Relaxed surfaces of BaHf9N12 (C2/m)

Miller indices refer to the conventional cell with roughly a = 5.6 Å, b = 9.6 Å, c = 11.7 Å, beta = 99.1°. A slab's termination, or an adsorbate's site, needn't be the most stable one. Unless it was free, the lattice is the bulk crystal's, which may come from another functional.

A (001) slab with Ba beyond the crystal's formula (2 Ba, 9 Hf and 12 N atoms), relaxed in r2SCAN+rVV10:
23
Lattice="5.5751 0 0 -2.7875 4.828 0 0 0 27.6263" pbc="T T F"
Ba 3.713 0 8.166
N 5.52 0 10.107
N 2.815 1.561 10.107
N 0.027 3.267 10.107
Hf 1.822 0 11.093
Hf -0.912 1.64 11.089
Hf 1.876 3.188 11.089
N 3.718 0 12.542
N 0.929 1.611 12.518
N 3.717 3.217 12.518
Hf 0 0 13.813
Hf 2.788 1.604 13.813
Hf 0 3.224 13.813
N 1.857 0 15.084
N -0.929 1.611 15.108
N 1.858 3.217 15.108
Hf 3.753 0 16.533
Hf 0.912 1.64 16.537
Hf 3.7 3.188 16.537
N 0.055 0 17.52
N 2.76 1.561 17.519
N -0.027 3.267 17.519
Ba 1.862 0 19.461

A (001) slab (2 Ba, 18 Hf and 24 N atoms), relaxed in r2SCAN+rVV10:
44
Lattice="5.5749 0 0 0.0003 9.6562 0 0 0 27.6263" pbc="T T F"
Ba 3.759 6.484 8.269
N 2.801 1.609 10.139
N 2.83 4.919 10.11
N 5.526 6.446 10.136
N 2.826 7.973 10.123
N 0.014 3.256 10.161
N 0.009 9.618 10.172
Hf 4.676 1.61 10.94
Hf 1.89 3.235 10.93
Hf 1.882 9.651 10.958
Hf 4.671 4.805 11.116
Hf 1.816 6.444 11.129
Hf 4.664 8.081 11.151
N 0.931 1.599 12.535
N 3.704 3.225 12.535
N 0.937 4.843 12.543
N 3.706 9.644 12.55
N 3.723 6.45 12.594
N 0.946 8.04 12.565
Hf 0 0 13.813
Hf 2.823 1.61 13.765
Hf 0.046 3.215 13.768
Hf 2.788 4.828 13.813
Hf 5.529 6.442 13.858
Hf 2.752 8.046 13.861
N 1.852 3.207 15.033
N 1.869 0.012 15.076
N 4.63 1.617 15.062
N 4.638 4.813 15.084
N 1.871 6.432 15.091
N 4.644 8.057 15.092
Hf 0.911 1.575 16.475
Hf 3.759 3.212 16.497
Hf 0.904 4.851 16.511
Hf 3.693 0.005 16.668
Hf 3.685 6.421 16.696
Hf 0.9 8.046 16.686
N 5.567 0.038 17.455
N 2.75 1.683 17.503
N 0.049 3.21 17.49
N 2.745 4.737 17.516
N 5.562 6.4 17.465
N 2.775 8.048 17.487
Ba 1.816 3.172 19.358

A (001) slab with Ba3Hf7N12 beyond the crystal's formula (6 Ba, 34 Hf and 48 N atoms), relaxed in r2SCAN+rVV10:
88
Lattice="5.5749 0 0 0.0003 9.6562 0 0 0 39.4526" pbc="T T F"
Ba 1.096 2.132 8.192
Ba 4.702 7.981 8.617
N 0.123 0.362 9.822
N 2.517 8.093 9.877
N 0.064 6.275 10.051
N 2.749 1.667 10.161
N 0.032 3.205 10.24
N 2.787 4.808 10.187
Hf 1.842 6.517 10.877
Hf 1.803 9.612 10.903
Hf 4.626 1.549 11.014
Hf 4.655 4.894 11.005
Hf 1.887 3.292 11.174
N 3.709 0.093 12.647
N 0.899 1.609 12.626
N 0.904 4.809 12.628
N 1.036 8.065 12.605
N 3.691 3.209 12.653
N 3.708 6.354 12.68
Hf 0.025 6.472 13.719
Hf 2.874 8.048 13.692
Hf 0.011 9.631 13.734
Hf 2.763 1.606 13.836
Hf 5.534 3.22 13.845
Hf 2.782 4.84 13.844
N 4.673 8.051 15.029
N 1.863 0 15.075
N 4.646 1.609 15.098
N 1.839 3.219 15.099
N 4.65 4.833 15.102
N 1.859 6.45 15.075
Hf 3.71 0.017 16.575
Hf 0.91 1.586 16.602
Hf 3.729 3.219 16.618
Hf 0.911 4.849 16.595
Hf 3.711 6.416 16.572
Hf 0.963 8.045 16.552
N 2.77 1.631 17.502
N 0.033 3.22 17.51
N 2.771 4.809 17.503
N 5.561 6.48 17.482
N 2.828 8.048 17.471
N 5.559 9.617 17.482
Ba 1.858 3.219 19.726
Ba 4.646 8.047 19.726
N 0.946 1.628 21.95
N 3.684 3.217 21.942
N 0.947 4.807 21.951
N 3.733 6.477 21.971
N 0.889 8.045 21.981
N 3.731 9.614 21.97
Hf 5.562 3.219 22.834
Hf 0.006 0.021 22.881
Hf 2.806 1.588 22.858
Hf 2.806 4.851 22.851
Hf 0.007 6.42 22.878
Hf 2.755 8.049 22.9
N 4.642 1.604 24.351
N 1.878 3.218 24.353
N 4.646 4.828 24.354
N 1.853 6.438 24.378
N 4.619 8.043 24.424
N 1.858 9.644 24.378
Hf 0.935 1.597 25.609
Hf 3.758 3.218 25.607
Hf 0.954 4.832 25.616
Hf 3.706 6.462 25.718
Hf 3.692 9.622 25.734
Hf 0.843 8.046 25.761
N 0.009 0.083 26.772
N 2.812 1.628 26.825
N 0.026 3.229 26.8
N 2.818 4.829 26.827
N 0.008 6.345 26.806
N 2.681 8.029 26.848
Hf 1.83 3.145 28.278
Hf 4.637 1.543 28.448
Hf 4.665 4.888 28.439
Hf 1.914 6.482 28.55
Hf 1.875 9.576 28.576
N 3.685 3.232 29.213
N 0.93 1.63 29.266
N 0.967 4.77 29.292
N 3.653 0.163 29.401
N 3.594 6.076 29.63
N 1.2 8.001 29.576
Ba 4.59 8.113 30.836
Ba 2.62 4.305 31.26
